Relaxed structures: P63/mmc Co(0001) on P42/nmc HfO2(101)

9 cells of Co(0001) on 2 of HfO2(101), with [2-1-10] along [010]; the film is strained by −2.2% and −3.6% in the plane and +3.2% along its normal. The learned potential PET-MAD placed the film on the substrate, for up to three pairs of terminations. DFT then relaxed up to 6 Å on each side of the interface, with the rest of the substrate held and the rest of the film rigid, and the same atoms of each slab alone.

The strained slab of P63/mmc Co(0001) alone (Co54), relaxed in r2SCAN+rVV10:
54
Lattice="-7.1284 0 0 -3.5642 -6.265 0 0 0 24" pbc="T T F"
Co -8.212 -4.976 6.966
Co -5.835 -4.976 6.966
Co -3.459 -4.976 6.966
Co -7.024 -2.888 6.966
Co -4.647 -2.888 6.966
Co -2.271 -2.888 6.966
Co -5.835 -0.8 6.966
Co -3.459 -0.8 6.966
Co -1.083 -0.8 6.966
Co -9.4 -5.684 8.931
Co -7.024 -5.684 8.931
Co -4.648 -5.684 8.931
Co -8.212 -3.595 8.931
Co -5.836 -3.595 8.931
Co -3.46 -3.595 8.931
Co -7.024 -1.507 8.931
Co -4.648 -1.507 8.931
Co -2.272 -1.507 8.931
Co -8.213 -4.969 11.026
Co -5.837 -4.969 11.026
Co -3.46 -4.969 11.026
Co -7.025 -2.881 11.026
Co -4.648 -2.881 11.026
Co -2.272 -2.881 11.026
Co -5.837 -0.792 11.026
Co -3.46 -0.792 11.026
Co -1.084 -0.792 11.026
Co -9.4 -5.676 13.033
Co -7.024 -5.676 13.033
Co -4.648 -5.676 13.033
Co -8.212 -3.588 13.033
Co -5.836 -3.588 13.033
Co -3.46 -3.588 13.033
Co -7.024 -1.5 13.033
Co -4.648 -1.5 13.033
Co -2.272 -1.5 13.033
Co -8.212 -4.98 15.099
Co -5.836 -4.98 15.099
Co -3.46 -4.98 15.099
Co -7.024 -2.892 15.099
Co -4.648 -2.892 15.099
Co -2.272 -2.892 15.099
Co -5.836 -0.804 15.099
Co -3.46 -0.804 15.099
Co -1.084 -0.804 15.099
Co -9.4 -5.676 17.165
Co -7.024 -5.676 17.165
Co -4.648 -5.676 17.165
Co -8.212 -3.588 17.165
Co -5.836 -3.588 17.165
Co -3.46 -3.588 17.165
Co -7.024 -1.5 17.165
Co -4.648 -1.5 17.165
Co -2.272 -1.5 17.165
